Relaxed structures from a DFT study of these cases:
- MoCl5 adsorbed on a full inhibitor layer of acetylacetone (enol) (bound by Hacac + OH* → C5H7O2* + H2O; 3.0 per nm²) on hydroxylated monoclinic ZrO2(-111), with 4.5 bridging OH per nm²
- the reaction MoCl5 → MoCl4* + Cl* at a full inhibitor layer of acetylacetone (enol) (bound by Hacac + OH* → C5H7O2* + H2O; 3.0 per nm²) on hydroxylated monoclinic ZrO2(-111), with 4.5 bridging OH per nm²
- the reaction O-H* + MoCl5 → O-MoCl4* + HCl at a full inhibitor layer of acetylacetone (enol) (bound by Hacac + OH* → C5H7O2* + H2O; 3.0 per nm²) on hydroxylated monoclinic ZrO2(-111), with 4.5 bridging OH per nm²
- MoCl5 adsorbed on a full inhibitor layer of acetylacetone (enol) (bound by Hacac + OH* → C5H7O2* + H2O; 3.0 per nm²), less one molecule per cell, on hydroxylated monoclinic ZrO2(-111), with 4.5 bridging OH per nm²
- the reaction MoCl5 → MoCl4* + Cl* at a full inhibitor layer of acetylacetone (enol) (bound by Hacac + OH* → C5H7O2* + H2O; 3.0 per nm²), less one molecule per cell, on hydroxylated monoclinic ZrO2(-111), with 4.5 bridging OH per nm²
- the reaction O-H* + MoCl5 → O-MoCl4* + HCl at a full inhibitor layer of acetylacetone (enol) (bound by Hacac + OH* → C5H7O2* + H2O; 3.0 per nm²), less one molecule per cell, on hydroxylated monoclinic ZrO2(-111), with 4.5 bridging OH per nm²
- the reaction [C5H7O2]* + MoCl5 → Cl* + [C5H7O2]MoCl4* at a full inhibitor layer of acetylacetone (enol) (bound by Hacac + OH* → C5H7O2* + H2O; 3.0 per nm²), less one molecule per cell, on hydroxylated monoclinic ZrO2(-111), with 4.5 bridging OH per nm²

They can include metastable forms and reference structures, such as a clean host or a free molecule. Learned potentials proposed many of the starting structures, and made any amorphous part.

A slab (C20Cl5H36MoO82Zr36, net moment 1 μB), relaxed in r2SCAN+rVV10 with the first 45 atoms held:
180
Lattice="11.9703 0 0 -4.9808 11.1149 0 0 0 30" pbc="T T F"
H 0.136 2.003 6.001
H 6.455 5.707 6.001
H 0.808 9.414 6
H 7.439 2.711 6.131
H 1.79 6.416 6.131
H -3.862 10.115 6.135
O -0.314 2.757 6.399
O 6.005 6.461 6.4
O 0.357 10.167 6.4
O 7.946 3.331 6.665
O 2.297 7.037 6.664
O -3.355 10.739 6.665
O 10.665 0.424 7.316
O 5.014 4.129 7.315
O -0.636 7.834 7.316
O 4.149 0.677 7.63
O 8.146 0.699 7.563
Zr 9.684 2.355 7.648
O -1.501 4.382 7.631
O 2.496 4.404 7.561
Zr 4.033 6.059 7.648
O -3.155 8.109 7.562
O 4.819 8.087 7.63
Zr -1.617 9.764 7.648
Zr 3.741 2.632 8.046
Zr -1.91 6.337 8.046
Zr 4.411 10.042 8.046
Zr 6.226 0.108 8.101
Zr 0.575 3.813 8.1
Zr 6.894 7.518 8.101
O 1.751 2.014 8.175
O 8.07 5.719 8.178
O 2.42 9.424 8.178
Zr 0.501 0.4 8.405
Zr 6.821 4.106 8.405
Zr 1.17 7.811 8.405
O 5.89 2.14 8.743
O 0.24 5.845 8.743
O 6.559 9.55 8.743
O -0.659 2.231 9.026
O 5.661 5.936 9.027
O 0.01 9.641 9.027
O 8.57 3.07 9.241
O 2.919 6.775 9.241
O -2.731 10.48 9.241
O 3.806 3.02 9.98
O -1.857 6.71 9.983
O 4.474 10.446 9.986
O 6.681 0.199 10.321
O 1.029 3.889 10.317
O 7.346 7.606 10.321
O 0.251 0.331 10.539
O 6.559 4.023 10.546
O 0.909 7.715 10.542
Zr -0.101 5.741 10.841
Zr 5.556 2.033 10.884
Zr 6.208 9.476 10.888
O 4.239 0.461 11.026
O 4.918 7.881 11.026
O -1.398 4.16 11.053
Zr -0.277 2.345 11.156
Zr 8.6 3.543 11.248
Zr 6.045 6.056 11.183
Zr 2.978 7.277 11.235
Zr 0.413 9.753 11.156
Zr -2.668 10.919 11.244
O 9.769 1.757 11.432
O 4.095 5.449 11.424
O -1.555 9.116 11.403
Zr 8.456 0.165 11.612
Zr 2.826 3.858 11.565
Zr -2.895 7.577 11.568
O 2.485 9.287 11.828
O 1.805 1.849 11.857
O 8.104 5.579 11.865
O 7.322 1.99 12.091
O 1.66 5.679 12.087
O -4.002 9.416 12.107
O -1.161 6.55 12.434
O 4.511 2.905 12.458
O 5.242 10.356 12.472
O 0.445 10.206 13.144
O 6.122 6.523 13.22
O -0.135 2.873 13.294
O 8.925 3.683 13.418
O 3.348 7.366 13.398
O -2.311 11.013 13.448
O 8.086 0.054 13.684
O 2.454 3.761 13.694
O -3.206 7.504 13.681
Zr 1.633 1.709 13.906
Zr 7.819 5.459 13.98
O 0.846 7.548 13.983
Zr 2.179 9.161 13.965
O 6.55 3.845 14.124
Zr 2.173 5.8 14.182
O 0.299 0.24 14.329
Zr -1.114 7.11 14.342
Zr 7.653 2.039 14.396
Zr -3.605 9.497 14.389
Zr 4.551 3.324 14.506
Zr 5.226 10.737 14.542
O 5.706 1.474 14.579
O 9.785 1.666 14.697
Zr -1.456 3.544 14.665
O 6.465 8.854 14.707
O 4.093 5.366 14.812
Zr 4.98 7.353 14.832
Zr -0.577 11.003 14.794
O -1.535 8.996 14.928
O 0.219 5.158 14.964
O -2.28 5.513 15.026
O 3.964 9.171 15.03
O 3.247 1.729 15.101
O 1.159 9.928 15.607
O 6.661 6.021 15.723
H 0.448 5.041 15.902
O 2.434 7.051 15.954
H 1.723 10.623 16.027
O 8.491 3.381 16.112
O 7.57 0.858 16.306
O -3.389 9.999 16.502
O 5.186 3.525 16.596
H 0.092 8.198 16.615
O -0.516 3.097 16.748
O 4.309 0.028 16.947
H 8.901 6.71 16.855
C 6.95 5.963 16.999
O 4.91 7.549 17.05
H 7.625 7.899 16.988
Cl 5.669 11.112 16.967
Cl 2.194 4.295 17.124
H 0.005 6.479 17.136
C 1.973 7.363 17.109
C 0.489 7.445 17.304
C 8.596 3.284 17.396
C 7.975 6.951 17.381
H -2.119 5.033 17.507
C 7.791 0.992 17.55
C 5.453 4.05 17.697
C -3.187 9.75 17.735
C 6.347 5.132 17.903
C 8.149 2.204 18.137
C 4.215 7.664 18.098
H 6.741 9.192 18.146
H 1.987 10.202 18.068
H 3.733 10.361 18.141
C -0.902 10.646 18.08
Mo 0.423 3.12 18.195
C 9.314 4.352 18.158
C 2.812 7.633 18.169
H 0.231 7.749 18.316
H 8.17 7.019 18.446
C -1.956 9.782 18.398
C 2.792 10.866 18.372
Cl 1.954 1.505 18.456
H 4.208 2.635 18.691
C 7.616 9.559 18.662
H 8.614 4.919 18.763
C 4.833 3.484 18.94
H 9.982 3.887 18.877
H 6.595 5.313 18.941
H 5.593 0.774 18.964
H 2.362 7.819 19.134
H -4.616 10.541 19.064
H 8.335 2.217 19.201
C 4.863 0.033 19.267
H 4.222 4.253 19.423
H 5.929 7.473 19.379
C 4.926 7.886 19.407
H -2.007 9.517 19.448
H 2.748 11.071 19.44
H 7.89 8.918 19.5
H 5.613 3.191 19.647
Cl 0.371 4.932 19.629
H 5.013 8.961 19.589
Cl -0.806 1.97 19.819
H 0.382 10.319 19.773
H 4.175 0.481 19.986
H 4.362 7.45 20.231

A slab (C20Cl4H35MoO82Zr36, net moment 1 μB), relaxed in r2SCAN+rVV10 with the first 45 atoms held:
178
Lattice="11.9703 0 0 -4.9808 11.1149 0 0 0 30" pbc="T T F"
H 0.136 2.003 6.001
H 6.455 5.707 6.001
H 0.808 9.414 6
H 7.439 2.711 6.131
H 1.79 6.416 6.131
H -3.862 10.115 6.135
O -0.314 2.757 6.399
O 6.005 6.461 6.4
O 0.357 10.167 6.4
O 7.946 3.331 6.665
O 2.297 7.037 6.664
O -3.355 10.739 6.665
O 10.665 0.424 7.316
O 5.014 4.129 7.315
O -0.636 7.834 7.316
O 4.149 0.677 7.63
O 8.146 0.699 7.563
Zr 9.684 2.355 7.648
O -1.501 4.382 7.631
O 2.496 4.404 7.561
Zr 4.033 6.059 7.648
O -3.155 8.109 7.562
O 4.819 8.087 7.63
Zr -1.617 9.764 7.648
Zr 3.741 2.632 8.046
Zr -1.91 6.337 8.046
Zr 4.411 10.042 8.046
Zr 6.226 0.108 8.101
Zr 0.575 3.813 8.1
Zr 6.894 7.518 8.101
O 1.751 2.014 8.175
O 8.07 5.719 8.178
O 2.42 9.424 8.178
Zr 0.501 0.4 8.405
Zr 6.821 4.106 8.405
Zr 1.17 7.811 8.405
O 5.89 2.14 8.743
O 0.24 5.845 8.743
O 6.559 9.55 8.743
O -0.659 2.231 9.026
O 5.661 5.936 9.027
O 0.01 9.641 9.027
O 8.57 3.07 9.241
O 2.919 6.775 9.241
O -2.731 10.48 9.241
O 3.805 3.025 9.984
O -1.858 6.705 9.977
O 4.475 10.444 9.978
O 6.673 0.199 10.314
O 1.031 3.889 10.32
O 7.345 7.6 10.313
O 0.249 0.326 10.538
O 6.558 4.027 10.545
O 0.91 7.719 10.547
Zr -0.095 5.734 10.841
Zr 6.22 9.456 10.845
Zr 5.549 2.047 10.887
O 4.242 0.461 11.022
O 4.921 7.883 11.031
O -1.397 4.156 11.055
Zr -0.277 2.345 11.165
Zr 6.041 6.051 11.193
Zr 0.405 9.749 11.171
Zr -2.663 10.931 11.237
Zr 8.602 3.541 11.261
Zr 2.972 7.277 11.256
O 9.764 1.744 11.433
O 4.099 5.454 11.425
O -1.559 9.12 11.411
Zr 8.417 0.182 11.571
Zr 2.825 3.869 11.58
Zr -2.888 7.563 11.559
O 1.817 1.851 11.845
O 2.484 9.302 11.835
O 8.098 5.565 11.884
O 7.316 1.999 12.082
O 1.662 5.684 12.086
O -4.009 9.413 12.091
O -1.173 6.56 12.407
O 5.224 10.344 12.426
O 4.521 2.909 12.472
O 6.115 6.533 13.243
O 0.458 10.228 13.163
O -0.146 2.827 13.278
O 8.98 3.648 13.446
O 3.333 7.38 13.411
O -2.301 11.023 13.434
O 8.125 0.095 13.66
O 2.442 3.745 13.688
O -3.217 7.49 13.656
Zr 1.645 1.716 13.893
Zr 7.82 5.449 14.006
O 0.841 7.594 13.96
Zr 2.192 9.168 13.984
O 6.574 3.835 14.123
O 0.268 0.25 14.222
Zr 2.031 5.773 14.233
Zr -1.1 7.06 14.329
Zr -3.594 9.48 14.297
Zr 7.704 2.036 14.438
Zr 5.252 10.746 14.363
Zr 4.565 3.338 14.519
O 5.757 1.467 14.653
Zr -1.367 3.628 14.695
O 0.134 5.188 14.761
O 4.068 5.361 14.816
Zr 4.93 7.331 14.825
O 6.461 8.904 14.758
Zr -0.577 10.996 14.819
O 9.872 1.612 14.884
O -1.565 8.984 14.926
O 3.996 9.238 15.046
O 3.275 1.728 15.099
O -2.329 5.539 15.057
O 1.183 9.945 15.639
O 6.674 6.055 15.764
O 2.483 7.156 15.898
O 8.519 3.435 16.097
H 1.739 10.613 16.097
O -3.485 10.328 16.285
O 7.69 0.858 16.38
O 5.299 3.52 16.578
H 0.072 8.167 16.589
O -0.315 3.048 16.729
H 0.11 6.379 16.8
Cl 2.349 4.384 17.033
C 6.923 6.028 17.047
H 8.823 6.945 16.997
O -0.847 10.912 16.957
C 1.967 7.373 17.054
O 4.883 7.566 17.065
H 7.449 8.024 17.083
C 0.477 7.338 17.181
C 8.728 3.364 17.367
H -2.026 5.143 17.363
C 7.854 7.099 17.478
H 6.321 9.617 17.519
C -3.549 10.063 17.523
C 8.055 1.029 17.581
C 5.632 3.953 17.699
C 6.394 5.128 17.94
H 2.863 10.042 17.953
C -1.147 10.28 18.01
C 8.407 2.259 18.134
C 9.444 4.48 18.063
C 4.173 7.638 18.105
C 7.057 10.138 18.138
H 11.76 0.08 18.169
Mo 0.635 3.241 18.156
H 0.147 7.449 18.21
C 2.768 7.621 18.152
C -2.429 9.807 18.317
C 3.253 10.932 18.439
Cl 2.214 1.7 18.587
H 5.03 2.134 18.607
H 7.999 7.174 18.554
H 0.826 9.779 18.598
H 4.327 10.798 18.601
H 8.744 5.063 18.653
H 10.141 4.063 18.784
C 5.215 3.163 18.904
H 6.652 5.296 18.977
H 2.296 7.73 19.119
C -0.078 10.176 19.059
H 8.68 2.28 19.179
H 7.031 9.764 19.16
H 4.273 3.578 19.278
H 5.95 7.717 19.316
H -2.599 9.479 19.334
H 5.14 0.062 19.428
C 4.874 7.755 19.435
H 2.8 11.067 19.422
Cl 0.544 5.047 19.593
H 5.955 3.216 19.703
Cl -0.652 2.096 19.782
H 4.596 8.693 19.924
H -0.374 9.549 19.899
H 4.547 6.945 20.092

A slab (C20Cl5H36MoO82Zr36, net moment 1 μB), relaxed in r2SCAN+rVV10 with the first 45 atoms held:
180
Lattice="11.9703 0 0 -4.9808 11.1149 0 0 0 30" pbc="T T F"
H 0.136 2.003 6.001
H 6.455 5.707 6.001
H 0.808 9.414 6
H 7.439 2.711 6.131
H 1.79 6.416 6.131
H -3.862 10.115 6.135
O -0.314 2.757 6.399
O 6.005 6.461 6.4
O 0.357 10.167 6.4
O 7.946 3.331 6.665
O 2.297 7.037 6.664
O -3.355 10.739 6.665
O 10.665 0.424 7.316
O 5.014 4.129 7.315
O -0.636 7.834 7.316
O 4.149 0.677 7.63
O 8.146 0.699 7.563
Zr 9.684 2.355 7.648
O -1.501 4.382 7.631
O 2.496 4.404 7.561
Zr 4.033 6.059 7.648
O -3.155 8.109 7.562
O 4.819 8.087 7.63
Zr -1.617 9.764 7.648
Zr 3.741 2.632 8.046
Zr -1.91 6.337 8.046
Zr 4.411 10.042 8.046
Zr 6.226 0.108 8.101
Zr 0.575 3.813 8.1
Zr 6.894 7.518 8.101
O 1.751 2.014 8.175
O 8.07 5.719 8.178
O 2.42 9.424 8.178
Zr 0.501 0.4 8.405
Zr 6.821 4.106 8.405
Zr 1.17 7.811 8.405
O 5.89 2.14 8.743
O 0.24 5.845 8.743
O 6.559 9.55 8.743
O -0.659 2.231 9.026
O 5.661 5.936 9.027
O 0.01 9.641 9.027
O 8.57 3.07 9.241
O 2.919 6.775 9.241
O -2.731 10.48 9.241
O 3.795 3.021 9.993
O -1.85 6.692 9.986
O 4.478 10.428 9.971
O 6.667 0.195 10.313
O 1.038 3.906 10.327
O 7.348 7.59 10.31
O 0.246 0.319 10.547
O 6.566 4.026 10.543
O 0.911 7.71 10.543
Zr -0.084 5.731 10.847
Zr 6.227 9.443 10.839
Zr 5.536 2.055 10.882
O 4.241 0.476 11.047
O -1.404 4.172 11.048
O 4.92 7.867 11.027
Zr -0.264 2.343 11.186
Zr 6.043 6.035 11.166
Zr 0.384 9.747 11.165
Zr 8.628 3.535 11.263
Zr 2.975 7.257 11.255
Zr -2.68 10.973 11.265
O 9.755 1.723 11.423
O 4.094 5.452 11.425
O -1.581 9.142 11.379
Zr 8.42 0.157 11.535
Zr 2.806 3.852 11.615
Zr -2.865 7.57 11.553
O 2.459 9.275 11.838
O 1.802 1.878 11.888
O 8.118 5.557 11.876
O 7.315 1.989 12.081
O 1.656 5.7 12.138
O -4.007 9.393 12.075
O -1.072 6.661 12.432
O 5.168 10.265 12.413
O 4.555 2.97 12.471
O -0.206 2.848 13.193
O 6.115 6.523 13.222
O 0.389 10.112 13.172
O -2.328 11.037 13.443
O 8.984 3.622 13.485
O 3.3 7.367 13.454
O 8.091 0.041 13.619
O -3.204 7.468 13.64
O 2.466 3.76 13.725
O 0.186 0.179 14.025
Zr 1.511 1.751 14.031
Zr 7.871 5.438 13.985
Zr 2.17 9.194 13.972
O 6.614 3.84 14.195
Zr -3.594 9.47 14.234
Zr 7.694 1.998 14.291
Zr 2.048 5.761 14.292
Zr 5.228 10.726 14.343
Zr -1.082 7.017 14.38
O 0.949 7.588 14.442
O 5.705 1.46 14.533
Zr 4.567 3.317 14.522
O 0.121 5.181 14.696
O 9.781 1.57 14.827
Zr -1.288 3.585 14.807
Zr 5.012 7.304 14.761
O 6.48 8.915 14.799
Zr -0.665 11 14.847
O 4.028 5.418 14.929
O -1.559 8.958 14.932
O 3.289 1.75 15.101
O -2.342 5.506 15.067
O 3.974 9.171 15.085
O 1.217 10.14 15.595
O 0.375 2.503 15.706
O 6.787 6.179 15.757
O -3.201 10.602 16.035
H 1.688 10.918 15.962
O 7.638 1.2 16.348
H 0.872 2.893 16.442
O 5.476 3.632 16.502
H 11.415 0.69 16.774
O 9.506 3.54 16.809
O 2.085 6.318 16.771
H 0.572 8.872 16.842
C 7.14 6.086 17.021
H -2.965 7.064 16.969
O 4.626 7.374 17.023
H 6.391 10.039 17.024
O -0.695 11.079 17.117
H -0.328 7.357 17.161
H 7.636 8.145 17.215
H 3.349 9.897 17.233
C -3.652 10.95 17.186
C 8.23 0.881 17.446
Cl 2.769 3.596 17.379
C 6.833 10.978 17.375
C 8.05 7.173 17.493
C 1.764 7.31 17.544
C 0.468 8.009 17.511
C 6.008 3.897 17.594
Cl -0.102 4.886 17.823
C 6.758 5.082 17.872
C 9.343 3.058 17.961
H 1.899 10.446 18.046
C 2.975 10.618 17.967
C 3.587 0.084 18.16
C 2.177 0.155 18.226
C 8.991 1.719 18.229
H 6.007 1.901 18.24
C 4.19 7.612 18.151
H 11.535 0.046 18.411
C 2.762 7.57 18.508
H 0.221 8.376 18.507
H 8.238 7.141 18.565
C 5.839 2.881 18.68
Mo 1.982 5.274 18.787
H 7.125 5.163 18.885
H 5.524 9.075 18.886
H 3.448 10.456 18.933
H 4.796 2.914 19.004
H 9.532 4.965 18.962
H 1.741 0.397 19.185
H 9.172 1.383 19.243
C 9.5 3.908 19.199
C 5.127 8.11 19.209
H 5.964 7.418 19.284
H 5.369 0.173 19.377
H 2.5 8.145 19.385
C 4.293 0.086 19.492
H 6.482 3.044 19.541
H -1.54 3.644 19.711
H 8.682 3.695 19.891
Cl 4.02 5.291 19.988
H -0.914 10.263 20.009
H 3.919 0.893 20.125
Cl 1.487 3.441 20.207
H 4.649 8.208 20.179
Cl 0.822 6.459 20.496

A slab (C15Cl5H30MoO81Zr36, net moment 1 μB), relaxed in r2SCAN+rVV10 with the first 45 atoms held:
168
Lattice="11.9703 0 0 -4.9808 11.1149 0 0 0 30" pbc="T T F"
H 0.136 2.003 6.001
H 6.455 5.707 6.001
H 0.808 9.414 6
H 7.439 2.711 6.131
H 1.79 6.416 6.131
H -3.862 10.115 6.135
O -0.314 2.757 6.399
O 6.005 6.461 6.4
O 0.357 10.167 6.4
O 7.946 3.331 6.665
O 2.297 7.037 6.664
O -3.355 10.739 6.665
O 10.665 0.424 7.316
O 5.014 4.129 7.315
O -0.636 7.834 7.316
O 4.149 0.677 7.63
O 8.146 0.699 7.563
Zr 9.684 2.355 7.648
O -1.501 4.382 7.631
O 2.496 4.404 7.561
Zr 4.033 6.059 7.648
O -3.155 8.109 7.562
O 4.819 8.087 7.63
Zr -1.617 9.764 7.648
Zr 3.741 2.632 8.046
Zr -1.91 6.337 8.046
Zr 4.411 10.042 8.046
Zr 6.226 0.108 8.101
Zr 0.575 3.813 8.1
Zr 6.894 7.518 8.101
O 1.751 2.014 8.175
O 8.07 5.719 8.178
O 2.42 9.424 8.178
Zr 0.501 0.4 8.405
Zr 6.821 4.106 8.405
Zr 1.17 7.811 8.405
O 5.89 2.14 8.743
O 0.24 5.845 8.743
O 6.559 9.55 8.743
O -0.659 2.231 9.026
O 5.661 5.936 9.027
O 0.01 9.641 9.027
O 8.57 3.07 9.241
O 2.919 6.775 9.241
O -2.731 10.48 9.241
O 3.807 3.023 9.976
O -1.845 6.728 9.977
O 4.475 10.43 9.978
O 6.679 0.193 10.314
O 1.028 3.898 10.312
O 7.348 7.603 10.314
O 0.242 0.317 10.547
O 6.564 4.024 10.547
O 0.911 7.729 10.547
Zr 5.558 2.037 10.84
Zr -0.092 5.742 10.841
Zr 6.228 9.445 10.841
O 4.246 0.463 11.012
O -1.405 4.169 11.01
O 4.915 7.874 11.014
Zr -0.28 2.341 11.19
Zr 6.04 6.048 11.195
Zr 0.389 9.753 11.194
Zr 8.628 3.566 11.262
Zr 2.976 7.269 11.264
Zr -2.673 10.971 11.262
O 9.745 1.732 11.44
O 4.097 5.437 11.442
O -1.554 9.141 11.442
Zr 8.428 0.154 11.553
Zr 2.777 3.861 11.552
Zr -2.873 7.563 11.555
O 1.796 1.873 11.861
O 8.114 5.58 11.87
O 2.461 9.284 11.869
O 7.307 1.997 12.084
O 1.655 5.701 12.081
O -3.995 9.404 12.086
O 4.52 2.879 12.419
O -1.133 6.582 12.423
O 5.189 10.289 12.422
O -0.209 2.852 13.21
O 6.115 6.565 13.218
O 0.459 10.271 13.22
O 9.005 3.655 13.454
O 3.347 7.356 13.456
O -2.3 11.058 13.454
O 8.113 0.072 13.648
O 2.464 3.776 13.647
O -3.185 7.481 13.654
Zr 1.549 1.771 14.003
Zr 7.866 5.482 14.017
Zr 2.209 9.184 14.014
O 0.222 0.195 14.094
O 6.544 3.906 14.083
O 0.89 7.605 14.089
Zr 7.721 2.077 14.23
Zr 2.071 5.779 14.241
Zr -3.581 9.485 14.241
Zr 4.576 3.321 14.356
Zr -1.077 7.022 14.363
Zr 5.242 10.726 14.36
O 5.838 1.543 14.804
O 0.176 5.232 14.791
O 6.5 8.946 14.804
O 9.758 1.563 14.936
Zr -1.291 3.591 14.856
O 4.118 5.269 14.925
Zr 5.023 7.296 14.863
O -1.539 8.974 14.937
Zr -0.626 11.004 14.87
O 3.337 1.794 15.084
O -2.315 5.5 15.103
O 3.998 9.201 15.09
O 0.488 2.531 15.661
O 6.8 6.249 15.683
O 1.139 9.947 15.679
O 8.266 3.251 16.063
O 2.562 6.88 16.084
O -3.044 10.626 16.078
H 0.814 2.854 16.503
H 7.113 6.578 16.529
H 1.466 10.237 16.534
H 11.476 0.612 16.842
H 5.892 4.366 16.809
H 0.122 8.004 16.837
O 4.429 0.234 17.1
H 5.95 2.612 17.126
O -1.196 3.812 17.095
H 0.268 6.247 17.111
O 5.046 7.581 17.09
H 6.636 9.969 17.109
C 7.823 3.627 17.195
C 2.098 7.351 17.177
C -3.504 11.07 17.182
C 6.348 3.584 17.431
C 0.628 7.229 17.43
C 6.996 10.949 17.435
C 3.71 0.65 18.048
C 4.33 8.016 18.037
C 2.303 0.553 18.13
C 10.092 4.047 18.128
C 2.924 7.963 18.113
C 8.684 4.053 18.212
Cl -2.748 7.456 18.275
H 6.101 3.786 18.472
H 0.379 7.41 18.474
H 6.748 11.107 18.484
H 1.842 0.904 19.044
H 2.463 8.346 19.015
H 4.31 2.408 19.073
H 6.122 8.549 19.073
H 5.461 1.068 19.213
C 4.404 1.326 19.2
H 8.243 4.313 19.164
C 5.048 8.621 19.212
H -0.493 5.215 19.251
H 4.765 9.672 19.318
C -1.094 4.313 19.383
H -0.394 3.489 19.541
H 4.772 8.118 20.14
H 3.942 1.064 20.151
Cl -0.891 9.279 20.211
H -1.728 4.423 20.26
Mo -2.726 7.871 20.474
Cl 7.434 6.438 20.799
Cl -3.966 9.619 21.138
Cl -1.577 6.748 22.042

A slab (C15Cl5H30MoO81Zr36, net moment 1 μB), relaxed in r2SCAN+rVV10 with the first 45 atoms held:
168
Lattice="11.9703 0 0 -4.9808 11.1149 0 0 0 30" pbc="T T F"
H 0.136 2.003 6.001
H 6.455 5.707 6.001
H 0.808 9.414 6
H 7.439 2.711 6.131
H 1.79 6.416 6.131
H -3.862 10.115 6.135
O -0.314 2.757 6.399
O 6.005 6.461 6.4
O 0.357 10.167 6.4
O 7.946 3.331 6.665
O 2.297 7.037 6.664
O -3.355 10.739 6.665
O 10.665 0.424 7.316
O 5.014 4.129 7.315
O -0.636 7.834 7.316
O 4.149 0.677 7.63
O 8.146 0.699 7.563
Zr 9.684 2.355 7.648
O -1.501 4.382 7.631
O 2.496 4.404 7.561
Zr 4.033 6.059 7.648
O -3.155 8.109 7.562
O 4.819 8.087 7.63
Zr -1.617 9.764 7.648
Zr 3.741 2.632 8.046
Zr -1.91 6.337 8.046
Zr 4.411 10.042 8.046
Zr 6.226 0.108 8.101
Zr 0.575 3.813 8.1
Zr 6.894 7.518 8.101
O 1.751 2.014 8.175
O 8.07 5.719 8.178
O 2.42 9.424 8.178
Zr 0.501 0.4 8.405
Zr 6.821 4.106 8.405
Zr 1.17 7.811 8.405
O 5.89 2.14 8.743
O 0.24 5.845 8.743
O 6.559 9.55 8.743
O -0.659 2.231 9.026
O 5.661 5.936 9.027
O 0.01 9.641 9.027
O 8.57 3.07 9.241
O 2.919 6.775 9.241
O -2.731 10.48 9.241
O 3.806 3.023 9.977
O -1.843 6.728 9.978
O 4.475 10.431 9.977
O 6.679 0.193 10.312
O 1.028 3.899 10.313
O 7.349 7.604 10.314
O 0.243 0.318 10.547
O 6.562 4.023 10.548
O 0.912 7.728 10.546
Zr 5.558 2.037 10.841
Zr -0.092 5.741 10.843
Zr 6.227 9.446 10.841
O 4.245 0.463 11.009
O -1.406 4.169 11.012
O 4.916 7.874 11.014
Zr -0.281 2.343 11.191
Zr 6.041 6.048 11.196
Zr 0.391 9.75 11.185
Zr 8.626 3.564 11.264
Zr 2.978 7.268 11.264
Zr -2.672 10.974 11.261
O 9.746 1.732 11.439
O 4.097 5.436 11.442
O -1.554 9.142 11.442
Zr 8.428 0.156 11.554
Zr 2.777 3.861 11.554
Zr -2.871 7.563 11.555
O 1.795 1.874 11.864
O 8.115 5.58 11.867
O 2.464 9.284 11.865
O 7.305 1.995 12.084
O 1.655 5.702 12.085
O -3.995 9.406 12.086
O 4.516 2.875 12.422
O -1.13 6.584 12.425
O 5.192 10.293 12.421
O -0.208 2.856 13.212
O 6.112 6.562 13.218
O 0.464 10.274 13.208
O 8.999 3.649 13.454
O 3.351 7.357 13.454
O -2.301 11.062 13.454
O 8.114 0.072 13.65
O 2.463 3.778 13.653
O -3.185 7.482 13.651
Zr 1.546 1.779 14.005
Zr 7.862 5.478 14.014
Zr 2.222 9.18 14.009
O 0.227 0.2 14.1
O 6.54 3.9 14.082
O 0.889 7.61 14.087
Zr 7.723 2.077 14.243
Zr 2.07 5.786 14.245
Zr -3.584 9.481 14.233
Zr 4.574 3.321 14.36
Zr -1.077 7.025 14.366
Zr 5.244 10.73 14.359
O 5.829 1.535 14.805
O 0.183 5.24 14.803
O 6.502 8.947 14.802
Zr -0.612 11.004 14.835
O 9.768 1.564 14.93
Zr -1.297 3.591 14.863
O 4.116 5.267 14.931
Zr 5.023 7.294 14.874
O -1.546 8.986 14.937
O 3.334 1.787 15.094
O -2.316 5.495 15.088
O 4.005 9.204 15.091
O 0.485 2.534 15.679
O 6.805 6.245 15.676
O 1.15 9.954 15.663
O 8.226 3.202 16.078
O 2.604 6.926 16.075
O -3.09 10.622 16.098
H 0.824 2.938 16.481
H 7.139 6.563 16.519
H 1.479 10.23 16.521
H 5.817 4.332 16.835
H 0.173 8.04 16.802
H 11.449 0.676 16.873
O 4.393 0.132 17.106
H 5.933 2.576 17.122
O -1.238 3.857 17.085
H 0.316 6.296 17.142
O 5.097 7.581 17.093
H 6.574 10.02 17.101
C 7.78 3.647 17.189
C 2.148 7.393 17.176
C -3.551 11.078 17.18
C 6.305 3.555 17.44
C 0.676 7.289 17.427
C 6.951 10.987 17.447
C 2.286 0.543 18.139
C 3.708 0.493 18.09
C 8.624 4.2 18.147
C 10.028 4.244 18.062
C 2.984 7.977 18.123
C 4.39 7.991 18.057
H 11.697 0.011 18.501
H 6.053 3.734 18.484
H 0.419 7.498 18.464
Cl -2.597 8.552 18.862
H 1.836 0.948 19.034
H 2.528 8.341 19.035
H 5.467 1.126 19.131
H 8.176 4.553 19.065
H 6.201 8.515 19.077
H -0.158 4.475 19.227
H -1.224 5.885 19.199
C -1.199 4.793 19.25
C 5.131 8.49 19.272
C 4.446 0.825 19.356
H 4.78 9.486 19.553
H 3.939 1.594 19.939
H -0.494 11.035 19.972
H 4.938 7.833 20.124
H -1.665 4.502 20.192
Cl 7.893 6.614 20.994
Cl -0.477 8.084 21.226
Mo -2.712 8.39 21.198
Cl -3.533 10.467 21.304
Cl -2.76 8.159 23.5
